Relaxed structures from a DFT study of H2O adsorbed on a free monolayer of MoS2

They can include metastable forms and reference structures, such as a clean host or a free molecule. Learned potentials proposed many of the starting structures, and made any amorphous part.

A slab (H2Mo16OS32), relaxed in r2SCAN+rVV10 with the first atom held:
51
Lattice="12.6927 0 0 -6.3464 10.9922 0 0 0 20" pbc="T T F"
S 1.587 0.916 5
S 4.759 0.916 5.001
S 7.933 0.915 5
S 11.106 0.915 5
S 0 3.662 4.997
S 3.174 3.663 4.997
S 6.345 3.663 5.001
S 9.52 3.662 4.997
S -1.587 6.411 4.997
S 1.587 6.412 4.997
S 4.759 6.411 5
S 7.932 6.412 4.998
S -3.174 9.159 4.998
S 0.001 9.159 4.997
S 3.173 9.16 5
S 6.346 9.16 5
Mo 0 1.832 6.555
Mo 3.172 1.834 6.556
Mo 6.347 1.831 6.556
Mo 9.52 1.831 6.555
Mo -1.586 4.579 6.553
Mo 1.587 4.579 6.551
Mo 4.756 4.579 6.556
Mo 7.935 4.58 6.552
Mo -3.173 7.327 6.553
Mo 0 7.327 6.553
Mo 3.173 7.327 6.554
Mo 6.346 7.327 6.554
Mo -4.76 10.076 6.554
Mo -1.587 10.073 6.552
Mo 1.587 10.075 6.555
Mo 4.76 10.075 6.555
S 1.586 0.916 8.111
S 4.759 0.911 8.107
S 7.934 0.915 8.111
S 11.106 0.916 8.11
S 0.001 3.664 8.108
S 3.168 3.666 8.111
S 6.349 3.666 8.107
S 9.521 3.664 8.109
S -1.586 6.411 8.108
S 1.586 6.41 8.108
S 4.759 6.411 8.111
S 7.934 6.412 8.109
S -3.173 9.158 8.109
S 0 9.158 8.109
S 3.173 9.159 8.11
S 6.347 9.159 8.11
H 4.794 1.848 10.749
H 5.551 3.162 10.732
O 4.722 2.768 11.021

A slab (H2Mo16OS32), relaxed in r2SCAN+rVV10 with the first atom held:
51
Lattice="12.6927 0 0 -6.3464 10.9922 0 0 0 20" pbc="T T F"
S 1.587 0.916 5
S 4.761 0.917 4.997
S 7.934 0.917 4.997
S 11.107 0.917 4.997
S 0 3.665 4.997
S 3.174 3.665 4.997
S 6.347 3.665 4.997
S 9.52 3.665 4.997
S -1.586 6.412 4.997
S 1.587 6.412 4.997
S 4.761 6.413 4.996
S 7.934 6.413 4.997
S -3.174 9.16 4.997
S 0.001 9.161 4.996
S 3.174 9.161 4.996
S 6.348 9.161 4.995
Mo -0.002 1.834 6.553
Mo 3.175 1.834 6.553
Mo 6.347 1.833 6.553
Mo 9.52 1.833 6.553
Mo -1.586 4.581 6.553
Mo 1.587 4.581 6.552
Mo 4.761 4.581 6.552
Mo 7.934 4.581 6.553
Mo -3.173 7.329 6.552
Mo 0 7.329 6.552
Mo 3.174 7.329 6.551
Mo 6.347 7.33 6.551
Mo -4.761 10.074 6.554
Mo -1.586 10.076 6.551
Mo 1.588 10.077 6.551
Mo 4.762 10.076 6.55
S 1.587 0.917 8.105
S 4.761 0.916 8.108
S 7.934 0.916 8.108
S 11.106 0.915 8.108
S 0 3.666 8.108
S 3.174 3.666 8.108
S 6.347 3.666 8.108
S 9.52 3.665 8.108
S -1.586 6.413 8.108
S 1.587 6.413 8.107
S 4.761 6.414 8.107
S 7.933 6.414 8.108
S -3.172 9.16 8.107
S 0.001 9.161 8.107
S 3.175 9.161 8.107
S 6.345 9.16 8.108
H -4.691 10.907 10.603
O -4.833 10.068 11.052
H -3.949 9.712 11.173

A slab (H2Mo16OS32), relaxed in r2SCAN+rVV10 with the first atom held:
51
Lattice="12.6927 0 0 -6.3464 10.9922 0 0 0 20" pbc="T T F"
S 1.587 0.916 5
S 4.761 0.917 5
S 7.932 0.915 5.003
S 11.106 0.917 5.001
S -0.001 3.664 5
S 3.175 3.664 5
S 6.347 3.664 5.003
S 9.519 3.664 5.003
S -1.586 6.413 5.003
S 1.586 6.414 5.002
S 4.76 6.412 5.003
S 7.933 6.412 5.003
S -3.173 9.159 5
S 0.001 9.16 5
S 3.172 9.16 5.005
S 6.347 9.159 5.001
Mo 0 1.832 6.555
Mo 3.174 1.832 6.555
Mo 6.346 1.832 6.558
Mo 9.519 1.832 6.557
Mo -1.586 4.581 6.557
Mo 1.587 4.579 6.554
Mo 4.76 4.58 6.558
Mo 7.933 4.58 6.558
Mo -3.173 7.329 6.558
Mo 0 7.331 6.559
Mo 3.173 7.327 6.559
Mo 6.347 7.329 6.558
Mo -4.759 10.076 6.556
Mo -1.586 10.076 6.554
Mo 1.583 10.076 6.559
Mo 4.762 10.078 6.556
S 1.587 0.916 8.11
S 4.759 0.915 8.111
S 7.932 0.916 8.114
S 11.107 0.917 8.112
S 0.001 3.664 8.111
S 3.172 3.663 8.111
S 6.346 3.664 8.113
S 9.52 3.664 8.113
S -1.586 6.413 8.114
S 1.585 6.408 8.111
S 4.76 6.412 8.114
S 7.933 6.413 8.113
S -3.172 9.162 8.111
S -0.005 9.163 8.114
S 3.176 9.163 8.109
S 6.348 9.161 8.112
H 2.363 8.635 10.641
H 1.687 7.327 11.01
O 1.549 8.278 11.012

A slab (H2Mo16OS32), relaxed in r2SCAN+rVV10 with the first atom held:
51
Lattice="12.6927 0 0 -6.3464 10.9922 0 0 0 20" pbc="T T F"
S 1.587 0.916 5
S 4.76 0.916 5.001
S 7.933 0.916 5
S 11.106 0.917 5
S 0 3.665 5
S 3.174 3.664 5
S 6.347 3.664 5
S 9.52 3.665 5
S -1.586 6.413 5
S 1.587 6.414 4.999
S 4.76 6.413 5.003
S 7.934 6.413 5
S -3.172 9.161 5.001
S 0.001 9.16 5
S 3.172 9.16 4.999
S 6.347 9.161 5
Mo 0 1.832 6.555
Mo 3.173 1.832 6.556
Mo 6.347 1.832 6.556
Mo 9.52 1.832 6.555
Mo -1.586 4.581 6.556
Mo 1.587 4.582 6.554
Mo 4.76 4.578 6.556
Mo 7.933 4.581 6.556
Mo -3.172 7.329 6.556
Mo 0.001 7.328 6.556
Mo 3.17 7.331 6.557
Mo 6.349 7.33 6.556
Mo -4.759 10.076 6.556
Mo -1.586 10.076 6.556
Mo 1.588 10.076 6.555
Mo 4.759 10.076 6.554
S 1.586 0.916 8.111
S 4.76 0.916 8.111
S 7.934 0.916 8.111
S 11.106 0.916 8.11
S 0.001 3.665 8.11
S 3.172 3.664 8.111
S 6.347 3.663 8.111
S 9.52 3.664 8.111
S -1.585 6.412 8.111
S 1.586 6.412 8.112
S 4.761 6.412 8.106
S 7.935 6.413 8.111
S -3.172 9.161 8.111
S 0.002 9.16 8.112
S 3.173 9.163 8.111
S 6.346 9.162 8.111
H 3.982 7.007 10.519
O 3.307 7.444 11.048
H 3.189 6.867 11.807
